Relaxed structures: Cmcm Fe3Al2Si4(010) on Fm-3m Cu(100)

2 cells of Fe3Al2Si4(010) on 12 of Cu(100), with [100] along [011]; the film is strained by +4.6% and +1.4% in the plane and −1.8% along its normal. The learned potential PET-MAD placed the film on the substrate, for up to three pairs of terminations. DFT then relaxed up to 6 Å on each side of the interface, with the rest of the substrate held and the rest of the film rigid, and the same atoms of each slab alone.

The interface (16 Al, 84 Cu, 24 Fe and 32 Si atoms), relaxed in r2SCAN+rVV10:
156
Lattice="7.5718 0 0 0 10.0957 0 0 0 38.4" pbc="T T F"
Cu 0 2.523 7.512
Cu 2.524 2.523 7.512
Cu 5.048 2.523 7.512
Cu 0 5.047 7.512
Cu 2.524 5.047 7.512
Cu 5.048 5.047 7.512
Cu 0 7.571 7.512
Cu 2.524 7.571 7.512
Cu 5.048 7.571 7.512
Cu 0 10.095 7.512
Cu 2.524 10.095 7.512
Cu 5.048 10.095 7.512
Cu 1.261 1.261 9.23
Cu 3.785 1.261 9.23
Cu 6.309 1.261 9.23
Cu 1.261 3.784 9.23
Cu 3.785 3.784 9.23
Cu 6.309 3.784 9.23
Cu 1.261 6.308 9.23
Cu 3.785 6.308 9.23
Cu 6.309 6.308 9.23
Cu 1.261 8.832 9.23
Cu 3.785 8.832 9.23
Cu 6.309 8.832 9.23
Cu 0.001 0.001 11.008
Cu 2.525 0.001 11.008
Cu 5.048 0.001 11.008
Cu 0.001 2.525 11.008
Cu 2.525 2.525 11.008
Cu 5.048 2.525 11.008
Cu 0.001 5.049 11.008
Cu 2.525 5.049 11.008
Cu 5.048 5.049 11.008
Cu 0.001 7.573 11.008
Cu 2.525 7.573 11.008
Cu 5.048 7.573 11.008
Cu 1.262 1.262 12.761
Cu 3.786 1.262 12.761
Cu 6.31 1.262 12.761
Cu 1.262 3.786 12.761
Cu 3.786 3.786 12.761
Cu 6.31 3.786 12.761
Cu 1.262 6.31 12.761
Cu 3.786 6.31 12.761
Cu 6.31 6.31 12.761
Cu 1.262 8.834 12.761
Cu 3.786 8.834 12.761
Cu 6.31 8.834 12.761
Cu 0.028 5.085 14.525
Cu 2.523 5.072 14.549
Cu 5.019 5.085 14.525
Cu 0.029 7.572 14.52
Cu 2.524 7.572 14.536
Cu 5.019 7.572 14.52
Cu 0.029 10.059 14.526
Cu 2.524 10.072 14.549
Cu 5.02 10.059 14.525
Cu 0.019 2.524 14.553
Cu 2.524 2.524 14.559
Cu 5.029 2.524 14.553
Cu 6.31 1.176 16.191
Cu 6.31 3.872 16.19
Cu 6.309 6.38 16.25
Cu 1.296 1.209 16.332
Cu 3.753 1.209 16.333
Cu 1.295 3.839 16.332
Cu 3.751 3.839 16.331
Cu 6.311 8.764 16.25
Cu 1.304 6.368 16.378
Cu 3.739 6.37 16.379
Cu 1.309 8.774 16.38
Cu 3.743 8.776 16.379
Cu 5.145 2.526 17.835
Cu 7.474 2.525 17.835
Cu 5.095 5.202 17.969
Cu 7.52 5.202 17.972
Cu 5.1 9.942 17.972
Cu 7.524 9.942 17.971
Cu 2.524 2.525 18.124
Cu 2.523 5.178 18.279
Cu 5.062 7.571 18.259
Cu 7.559 7.572 18.259
Cu 2.526 9.968 18.278
Cu 2.525 7.573 18.699
Al 0.773 1.225 19.615
Al 4.277 1.225 19.615
Al 0.772 3.825 19.616
Al 4.277 3.825 19.617
Fe 0.715 6.238 20.333
Fe 4.335 6.238 20.333
Fe 0.715 8.907 20.332
Fe 4.335 8.907 20.332
Fe 6.311 2.525 20.428
Si 6.311 0.082 20.644
Si 6.311 4.968 20.646
Fe 2.525 2.525 20.673
Si 6.311 7.573 20.815
Si 2.525 0.104 20.896
Si 2.525 4.946 20.897
Si 2.525 7.573 21.289
Si 0.581 2.524 21.848
Si 4.469 2.524 21.848
Si 0.598 5.193 22.416
Si 4.452 5.194 22.416
Si 0.598 9.953 22.415
Si 4.452 9.953 22.415
Fe 0.568 7.573 22.719
Fe 4.481 7.573 22.719
Fe 6.311 1.234 22.768
Fe 6.311 3.815 22.77
Fe 2.525 1.242 22.862
Fe 2.525 3.807 22.863
Al 2.525 6.184 23.827
Al 6.311 6.183 23.84
Al 2.525 8.963 23.826
Al 6.311 8.963 23.839
Si 0.646 2.528 24.114
Si 4.404 2.528 24.114
Si 0.633 7.576 25.109
Si 4.418 7.576 25.109
Al 2.525 1.092 25.285
Al 6.311 1.092 25.285
Al 2.524 3.958 25.287
Al 6.31 3.958 25.287
Fe 0.632 2.526 26.323
Fe 4.418 2.526 26.323
Fe 2.523 6.307 26.364
Fe 6.309 6.307 26.364
Fe 2.524 8.839 26.364
Fe 6.31 8.839 26.364
Si 0.632 0.106 26.716
Si 4.418 0.106 26.716
Si 0.631 4.942 26.715
Si 4.417 4.942 26.715
Si 0.63 7.571 27.456
Si 4.416 7.571 27.456
Si 2.525 2.523 27.563
Si 6.311 2.523 27.563
Si 2.523 5.148 28.409
Si 6.309 5.148 28.409
Si 2.521 9.998 28.407
Si 6.306 9.998 28.407
Fe 0.626 1.291 28.693
Fe 4.412 1.291 28.693
Fe 0.631 3.76 28.696
Fe 4.417 3.76 28.696
Fe 2.521 7.572 28.713
Fe 6.307 7.572 28.713
Si 2.524 2.545 29.867
Si 6.31 2.545 29.867
Al 0.63 6.129 29.858
Al 4.416 6.129 29.858
Al 0.628 9.013 29.854
Al 4.414 9.013 29.854
Si 2.526 7.569 30.985
Si 6.312 7.569 30.985

The strained slab of Cmcm Fe3Al2Si4(010) alone (16 Al, 24 Fe and 32 Si atoms), relaxed in r2SCAN+rVV10:
72
Lattice="7.5718 0 0 0 10.0957 0 0 0 25.6" pbc="T T F"
Al 0.632 1.188 7.063
Al 4.418 1.188 7.063
Al 0.632 3.866 7.062
Al 4.418 3.866 7.062
Fe 2.525 2.527 7.993
Fe 6.311 2.527 7.993
Fe 0.632 6.286 8.045
Fe 4.418 6.286 8.045
Fe 0.632 8.863 8.045
Fe 4.418 8.863 8.045
Si 2.525 0.079 8.284
Si 6.311 0.079 8.284
Si 2.525 4.974 8.285
Si 6.311 4.974 8.285
Si 2.525 7.574 8.723
Si 6.311 7.574 8.723
Si 0.632 2.527 9.337
Si 4.418 2.527 9.337
Si 0.632 5.168 10.001
Si 4.418 5.168 10.001
Si 0.632 9.981 10
Si 4.418 9.981 10
Fe 2.525 1.245 10.337
Fe 6.311 1.245 10.337
Fe 2.525 3.808 10.338
Fe 6.311 3.808 10.338
Fe 0.632 7.575 10.326
Fe 4.418 7.575 10.326
Al 2.525 6.191 11.398
Al 6.311 6.191 11.398
Al 2.526 8.957 11.396
Al 6.311 8.957 11.396
Si 0.632 2.527 11.633
Si 4.418 2.527 11.633
Si 0.633 7.577 12.655
Si 4.419 7.577 12.655
Al 2.526 1.092 12.831
Al 6.312 1.092 12.831
Al 2.525 3.959 12.833
Al 6.311 3.959 12.833
Fe 0.633 2.527 13.869
Fe 4.419 2.527 13.869
Fe 2.524 6.307 13.91
Fe 6.31 6.307 13.91
Fe 2.525 8.84 13.91
Fe 6.311 8.84 13.91
Si 0.632 0.107 14.261
Si 4.418 0.107 14.261
Si 0.632 4.943 14.261
Si 4.418 4.943 14.261
Si 0.63 7.572 15.001
Si 4.416 7.572 15.001
Si 2.526 2.524 15.109
Si 6.312 2.524 15.109
Si 2.524 5.149 15.954
Si 6.31 5.149 15.954
Si 2.521 9.999 15.953
Si 6.307 9.999 15.953
Fe 0.627 1.292 16.239
Fe 4.413 1.292 16.239
Fe 0.631 3.761 16.241
Fe 4.417 3.761 16.241
Fe 2.522 7.573 16.259
Fe 6.308 7.573 16.259
Si 2.524 2.546 17.413
Si 6.31 2.546 17.413
Al 0.63 6.129 17.404
Al 4.416 6.129 17.404
Al 0.628 9.014 17.4
Al 4.414 9.014 17.4
Si 2.527 7.569 18.531
Si 6.313 7.569 18.531

The interface (16 Al, 84 Cu, 24 Fe and 32 Si atoms), relaxed in r2SCAN+rVV10:
156
Lattice="7.5718 0 0 0 10.0957 0 0 0 35.84" pbc="T T F"
Cu 0 2.523 6.566
Cu 2.524 2.523 6.566
Cu 5.048 2.523 6.566
Cu 0 5.047 6.566
Cu 2.524 5.047 6.566
Cu 5.048 5.047 6.566
Cu 0 7.571 6.566
Cu 2.524 7.571 6.566
Cu 5.048 7.571 6.566
Cu 0 10.095 6.566
Cu 2.524 10.095 6.566
Cu 5.048 10.095 6.566
Cu 1.261 1.261 8.284
Cu 3.785 1.261 8.284
Cu 6.309 1.261 8.284
Cu 1.261 3.784 8.284
Cu 3.785 3.784 8.284
Cu 6.309 3.784 8.284
Cu 1.261 6.308 8.284
Cu 3.785 6.308 8.284
Cu 6.309 6.308 8.284
Cu 1.261 8.832 8.284
Cu 3.785 8.832 8.284
Cu 6.309 8.832 8.284
Cu 0.001 0.001 10.062
Cu 2.525 0.001 10.062
Cu 5.048 0.001 10.062
Cu 0.001 2.525 10.062
Cu 2.525 2.525 10.062
Cu 5.048 2.525 10.062
Cu 0.001 5.049 10.062
Cu 2.525 5.049 10.062
Cu 5.048 5.049 10.062
Cu 0.001 7.573 10.062
Cu 2.525 7.573 10.062
Cu 5.048 7.573 10.062
Cu 1.262 1.262 11.816
Cu 3.786 1.262 11.816
Cu 6.31 1.262 11.816
Cu 1.262 3.786 11.816
Cu 3.786 3.786 11.816
Cu 6.31 3.786 11.816
Cu 1.262 6.31 11.816
Cu 3.786 6.31 11.816
Cu 6.31 6.31 11.816
Cu 1.262 8.834 11.816
Cu 3.786 8.834 11.816
Cu 6.31 8.834 11.816
Cu 2.524 2.515 13.584
Cu 5.069 2.513 13.575
Cu 7.55 2.513 13.575
Cu 2.524 5.101 13.58
Cu 5.064 5.07 13.573
Cu 7.555 5.07 13.573
Cu 0.015 7.571 13.632
Cu 2.525 7.581 13.633
Cu 5.034 7.571 13.632
Cu 0.001 10.08 13.589
Cu 2.525 10.067 13.603
Cu 5.048 10.081 13.59
Cu 1.199 3.853 15.228
Cu 3.849 3.853 15.23
Cu 1.22 1.215 15.307
Cu 3.829 1.216 15.309
Cu 6.311 1.304 15.43
Cu 6.31 3.697 15.429
Cu 6.311 6.248 15.371
Cu 6.311 8.862 15.351
Cu 1.293 6.327 15.469
Cu 3.756 6.328 15.469
Cu 1.309 8.832 15.473
Cu 3.742 8.834 15.475
Cu 2.522 2.619 16.631
Cu 0.003 0.043 17.094
Cu 5.051 0.046 17.096
Cu 0.032 4.926 17.098
Cu 5.018 4.928 17.097
Cu 5.125 7.574 17.122
Cu 7.497 7.573 17.122
Cu 2.525 4.988 17.327
Cu 2.525 7.634 17.446
Cu 0.318 2.384 17.47
Cu 4.725 2.386 17.474
Cu 2.527 0.43 17.728
Si 6.31 3.575 18.578
Si 2.525 2.78 18.813
Al 0.749 6.27 18.958
Al 4.302 6.27 18.959
Al 0.762 8.94 18.965
Al 4.29 8.94 18.965
Fe 0.742 1.258 19.914
Fe 4.31 1.258 19.914
Fe 0.618 3.855 19.892
Fe 4.432 3.855 19.893
Fe 6.312 7.627 19.933
Fe 2.526 7.581 20.106
Si 6.312 10.024 20.154
Si 2.526 5.182 20.324
Si 6.311 5.325 20.309
Si 2.526 9.974 20.357
Si 6.312 2.425 20.748
Si 2.526 2.503 21.108
Si 0.604 7.612 21.308
Si 4.448 7.612 21.308
Si 0.618 0.14 21.944
Si 4.434 0.14 21.944
Si 0.622 4.96 21.962
Si 4.43 4.96 21.962
Fe 0.58 2.554 22.288
Fe 4.472 2.554 22.288
Fe 6.312 6.352 22.335
Fe 6.312 8.897 22.289
Fe 2.526 6.301 22.352
Fe 2.526 8.867 22.369
Al 2.526 1.112 23.416
Al 6.312 1.129 23.39
Al 2.526 3.964 23.398
Al 6.312 3.959 23.389
Si 0.644 7.593 23.619
Si 4.412 7.594 23.619
Si 0.632 2.55 24.627
Si 4.418 2.55 24.627
Al 2.528 6.159 24.81
Al 6.314 6.159 24.81
Al 2.527 9.023 24.814
Al 6.313 9.023 24.814
Fe 2.526 1.27 25.906
Fe 6.312 1.27 25.906
Fe 2.529 3.813 25.903
Fe 6.315 3.813 25.903
Fe 0.636 7.591 25.87
Fe 4.422 7.591 25.87
Si 0.636 5.178 26.253
Si 4.421 5.178 26.253
Si 0.634 10 26.255
Si 4.42 10 26.255
Si 0.637 2.539 26.941
Si 4.423 2.539 26.941
Si 2.529 7.585 27.107
Si 6.315 7.585 27.107
Si 2.527 0.123 27.979
Si 6.313 0.123 27.979
Si 2.526 4.959 27.976
Si 6.312 4.959 27.976
Fe 0.63 6.344 28.239
Fe 4.416 6.344 28.239
Fe 0.632 8.834 28.244
Fe 4.418 8.834 28.244
Fe 2.53 2.542 28.267
Fe 6.316 2.542 28.267
Al 0.632 1.191 29.236
Al 4.418 1.191 29.236
Al 0.63 3.899 29.235
Al 4.416 3.899 29.235
Si 2.528 7.618 29.411
Si 6.314 7.618 29.411

The strained slab of Cmcm Fe3Al2Si4(010) alone (16 Al, 24 Fe and 32 Si atoms), relaxed in r2SCAN+rVV10:
72
Lattice="7.5718 0 0 0 10.0957 0 0 0 24" pbc="T T F"
Si 2.532 3.007 6.617
Si 6.318 3.007 6.617
Al 0.638 6.247 6.869
Al 4.423 6.247 6.869
Al 0.636 8.972 6.862
Al 4.422 8.972 6.862
Fe 0.635 1.282 7.846
Fe 4.421 1.282 7.846
Fe 0.639 3.825 7.831
Fe 4.425 3.825 7.831
Fe 2.53 7.59 7.813
Fe 6.316 7.59 7.813
Si 2.531 5.189 8.123
Si 6.317 5.189 8.123
Si 2.528 10.045 8.092
Si 6.314 10.045 8.092
Si 2.529 2.464 8.892
Si 6.315 2.464 8.892
Si 0.637 7.604 9.178
Si 4.423 7.604 9.178
Si 0.636 0.143 9.819
Si 4.422 0.143 9.819
Si 0.637 4.972 9.829
Si 4.423 4.972 9.829
Fe 0.636 2.561 10.211
Fe 4.422 2.561 10.211
Fe 2.53 6.33 10.186
Fe 6.316 6.33 10.186
Fe 2.529 8.877 10.174
Fe 6.315 8.877 10.174
Al 2.529 1.12 11.284
Al 6.315 1.12 11.284
Al 2.53 3.97 11.265
Al 6.316 3.97 11.265
Si 0.638 7.593 11.483
Si 4.424 7.593 11.483
Si 0.636 2.553 12.499
Si 4.421 2.553 12.499
Al 2.531 6.162 12.682
Al 6.317 6.162 12.682
Al 2.53 9.025 12.686
Al 6.316 9.025 12.686
Fe 0.639 7.593 13.742
Fe 4.425 7.593 13.742
Fe 2.529 1.273 13.778
Fe 6.315 1.273 13.778
Fe 2.532 3.815 13.775
Fe 6.318 3.815 13.775
Si 0.639 5.18 14.125
Si 4.425 5.18 14.125
Si 0.638 10.002 14.127
Si 4.423 10.002 14.127
Si 0.64 2.542 14.813
Si 4.426 2.542 14.813
Si 2.532 7.587 14.979
Si 6.318 7.587 14.979
Si 2.529 4.961 15.848
Si 6.315 4.961 15.848
Si 2.53 0.126 15.851
Si 6.316 0.126 15.851
Fe 2.533 2.545 16.139
Fe 6.319 2.545 16.139
Fe 0.633 6.346 16.111
Fe 4.419 6.346 16.111
Fe 0.635 8.837 16.116
Fe 4.421 8.837 16.116
Al 0.635 1.193 17.108
Al 4.421 1.193 17.108
Al 0.633 3.901 17.107
Al 4.419 3.901 17.107
Si 2.531 7.62 17.283
Si 6.317 7.62 17.283

The interface (16 Al, 84 Cu, 24 Fe and 32 Si atoms), relaxed in r2SCAN+rVV10:
156
Lattice="7.5718 0 0 0 10.0957 0 0 0 38.4" pbc="T T F"
Cu 0 2.523 7.699
Cu 2.524 2.523 7.699
Cu 5.048 2.523 7.699
Cu 0 5.047 7.699
Cu 2.524 5.047 7.699
Cu 5.048 5.047 7.699
Cu 0 7.571 7.699
Cu 2.524 7.571 7.699
Cu 5.048 7.571 7.699
Cu 0 10.095 7.699
Cu 2.524 10.095 7.699
Cu 5.048 10.095 7.699
Cu 1.261 1.261 9.416
Cu 3.785 1.261 9.416
Cu 6.309 1.261 9.416
Cu 1.261 3.784 9.416
Cu 3.785 3.784 9.416
Cu 6.309 3.784 9.416
Cu 1.261 6.308 9.416
Cu 3.785 6.308 9.416
Cu 6.309 6.308 9.416
Cu 1.261 8.832 9.416
Cu 3.785 8.832 9.416
Cu 6.309 8.832 9.416
Cu 0.001 0.001 11.194
Cu 2.525 0.001 11.194
Cu 5.048 0.001 11.194
Cu 0.001 2.525 11.194
Cu 2.525 2.525 11.194
Cu 5.048 2.525 11.194
Cu 0.001 5.049 11.194
Cu 2.525 5.049 11.194
Cu 5.048 5.049 11.194
Cu 0.001 7.573 11.194
Cu 2.525 7.573 11.194
Cu 5.048 7.573 11.194
Cu 1.262 1.262 12.948
Cu 3.786 1.262 12.948
Cu 6.31 1.262 12.948
Cu 1.262 3.786 12.948
Cu 3.786 3.786 12.948
Cu 6.31 3.786 12.948
Cu 1.262 6.31 12.948
Cu 3.786 6.31 12.948
Cu 6.31 6.31 12.948
Cu 1.262 8.834 12.948
Cu 3.786 8.834 12.948
Cu 6.31 8.834 12.948
Cu 0.021 2.566 14.72
Cu 2.526 2.557 14.735
Cu 5.034 2.565 14.718
Cu 0.025 5.099 14.727
Cu 2.521 5.1 14.745
Cu 5.021 5.098 14.726
Cu 0.025 7.52 14.727
Cu 2.52 7.519 14.745
Cu 5.02 7.521 14.725
Cu 0.021 10.053 14.72
Cu 2.526 10.062 14.735
Cu 5.034 10.054 14.718
Cu 6.315 1.262 16.328
Cu 1.279 1.262 16.437
Cu 3.782 1.261 16.436
Cu 6.315 3.916 16.411
Cu 6.314 8.702 16.41
Cu 1.296 3.896 16.519
Cu 3.758 3.889 16.509
Cu 1.296 8.723 16.518
Cu 3.758 8.729 16.509
Cu 6.297 6.309 16.598
Cu 3.729 6.309 16.733
Cu 1.271 6.31 16.755
Cu 5.127 2.636 18.025
Cu 7.509 2.633 18.026
Cu 5.127 9.98 18.025
Cu 7.508 9.987 18.024
Cu 2.534 2.593 18.202
Cu 2.534 10.024 18.201
Cu 5.064 5.032 18.469
Cu 7.509 5.026 18.503
Cu 5.06 7.584 18.473
Cu 7.505 7.594 18.503
Cu 2.507 5.011 18.838
Cu 2.506 7.606 18.837
Si 0.943 1.26 19.453
Si 4.129 1.26 19.453
Si 0.838 6.312 20.243
Si 4.207 6.302 20.237
Al 6.321 2.819 20.318
Al 6.323 9.794 20.316
Al 2.535 2.845 20.622
Al 2.537 9.769 20.622
Fe 6.322 5.049 21.531
Fe 6.325 7.564 21.53
Fe 0.635 1.258 21.62
Fe 4.438 1.259 21.619
Fe 2.533 5.056 21.589
Fe 2.535 7.557 21.588
Si 0.589 3.69 21.936
Si 4.482 3.692 21.935
Si 0.591 8.923 21.935
Si 4.483 8.921 21.933
Si 0.634 6.305 22.596
Si 4.441 6.307 22.588
Si 2.537 1.259 22.885
Si 6.322 1.259 22.884
Si 2.537 3.877 23.597
Si 6.322 3.903 23.599
Si 2.537 8.737 23.595
Si 6.323 8.71 23.597
Fe 0.634 2.533 23.943
Fe 4.439 2.534 23.942
Fe 2.538 6.307 23.933
Fe 6.322 6.307 23.929
Fe 0.634 10.079 23.942
Fe 4.44 10.079 23.941
Al 0.649 4.874 25.03
Al 4.425 4.874 25.03
Al 0.649 7.739 25.026
Al 4.426 7.739 25.026
Si 2.538 1.258 25.232
Si 6.324 1.258 25.232
Si 2.537 6.313 26.231
Si 6.323 6.313 26.231
Al 0.644 2.652 26.464
Al 4.43 2.652 26.464
Al 0.645 9.96 26.461
Al 4.431 9.96 26.461
Fe 2.536 1.257 27.5
Fe 6.322 1.257 27.5
Fe 0.642 5.034 27.499
Fe 4.428 5.034 27.499
Fe 0.645 7.571 27.495
Fe 4.43 7.571 27.495
Si 2.538 8.946 27.846
Si 6.324 8.946 27.846
Si 2.537 3.656 27.852
Si 6.323 3.656 27.852
Si 2.54 6.298 28.533
Si 6.326 6.298 28.533
Si 0.644 1.253 29.117
Si 4.43 1.253 29.117
Si 0.644 3.884 29.568
Si 4.43 3.884 29.568
Si 0.643 8.721 29.562
Si 4.429 8.721 29.562
Fe 2.536 2.579 29.822
Fe 6.322 2.579 29.822
Fe 0.646 6.304 29.846
Fe 4.432 6.304 29.846
Fe 2.536 10.025 29.813
Fe 6.322 10.025 29.813
Al 2.536 4.954 30.809
Al 6.322 4.954 30.809
Al 2.534 7.654 30.807
Al 6.32 7.654 30.807

The strained slab of Cmcm Fe3Al2Si4(010) alone (16 Al, 24 Fe and 32 Si atoms), relaxed in r2SCAN+rVV10:
72
Lattice="7.5718 0 0 0 10.0957 0 0 0 25.6" pbc="T T F"
Si 0.65 1.275 6.982
Si 4.436 1.275 6.982
Al 2.542 2.7 8.134
Al 6.328 2.7 8.134
Si 0.653 6.827 8.167
Si 4.439 6.827 8.167
Al 2.544 9.995 8.169
Al 6.33 9.995 8.169
Fe 2.541 5.032 9.327
Fe 6.327 5.032 9.327
Fe 2.546 7.589 9.295
Fe 6.332 7.589 9.295
Fe 0.65 1.257 9.361
Fe 4.436 1.257 9.361
Si 0.649 3.673 9.591
Si 4.435 3.673 9.591
Si 0.651 8.992 9.618
Si 4.437 8.992 9.618
Si 0.649 6.184 10.403
Si 4.435 6.184 10.404
Si 2.543 1.272 10.593
Si 6.329 1.272 10.593
Si 2.542 3.898 11.306
Si 6.328 3.898 11.306
Si 2.544 8.731 11.313
Si 6.33 8.731 11.313
Fe 0.65 2.542 11.66
Fe 4.436 2.542 11.66
Fe 2.543 6.322 11.677
Fe 6.329 6.322 11.677
Fe 0.651 10.084 11.668
Fe 4.436 10.084 11.668
Al 0.651 7.748 12.745
Al 4.436 7.748 12.745
Al 0.65 4.855 12.772
Al 4.436 4.855 12.772
Si 2.544 1.255 12.958
Si 6.33 1.255 12.958
Si 2.543 6.31 13.957
Si 6.329 6.31 13.957
Al 0.65 2.648 14.19
Al 4.436 2.648 14.19
Al 0.651 9.957 14.187
Al 4.437 9.957 14.187
Fe 2.542 1.254 15.226
Fe 6.328 1.254 15.226
Fe 0.649 5.03 15.225
Fe 4.435 5.03 15.225
Fe 0.651 7.567 15.221
Fe 4.437 7.567 15.221
Si 2.543 3.652 15.578
Si 6.329 3.652 15.578
Si 2.545 8.942 15.572
Si 6.33 8.942 15.572
Si 2.546 6.295 16.259
Si 6.332 6.295 16.259
Si 0.651 1.25 16.843
Si 4.437 1.25 16.843
Si 0.651 3.88 17.294
Si 4.436 3.88 17.294
Si 0.649 8.717 17.288
Si 4.435 8.717 17.288
Fe 2.543 2.575 17.547
Fe 6.328 2.575 17.547
Fe 2.542 10.021 17.539
Fe 6.328 10.021 17.539
Fe 0.653 6.301 17.572
Fe 4.439 6.301 17.572
Al 2.542 4.95 18.535
Al 6.328 4.95 18.535
Al 2.541 7.65 18.533
Al 6.326 7.65 18.533
